Relaxed point defects in Si4N5 (C2/m)

Each is one defect in a periodic cell, named by the atoms that it adds and removes. Nearby atoms may have rearranged, and its site needn't be the most stable one. Unless it was free, the lattice is the bulk crystal's, which may come from another functional.

One interstitial He atom (HeN20Si16), relaxed in r2SCAN with the lattice free:
37
Lattice="0.0001 5.8067 0.0001 -2.7285 0 7.1304 12.4551 7.2585 -7.0899" pbc="T T T"
N 10.368 7.293 -5.694
N 10.369 10.199 -5.698
Si 7.975 5.842 -3.158
Si 7.974 8.745 -3.144
N 7.203 7.291 -2.6
N 7.206 10.199 -2.598
Si 10.544 7.301 -2.529
Si 10.543 10.189 -2.53
N 9.586 11.648 -2.497
N 9.566 8.744 -2.432
N 4.44 4.391 -2.177
N 4.433 7.294 -2.185
Si 5.981 4.391 -1.374
Si 5.975 7.293 -1.378
Si 3.029 4.39 -1.146
Si 3.026 7.294 -1.145
N 6.155 5.844 -0.439
N 6.155 8.744 -0.439
He 9.673 11.727 0.039
N 3.578 4.389 0.491
N 3.578 7.295 0.491
Si 6.704 5.843 1.199
Si 6.707 8.746 1.198
Si 3.752 5.841 1.426
Si 3.758 8.746 1.431
N 5.292 5.842 2.228
N 5.3 8.746 2.237
N 0.168 1.487 2.482
N 0.149 4.39 2.543
Si -0.809 2.931 2.579
Si -0.808 5.85 2.581
N 2.531 2.941 2.652
N 2.528 5.84 2.651
Si 1.758 4.39 3.209
Si 1.759 7.294 3.196
N -0.637 2.94 5.749
N -0.635 5.841 5.75
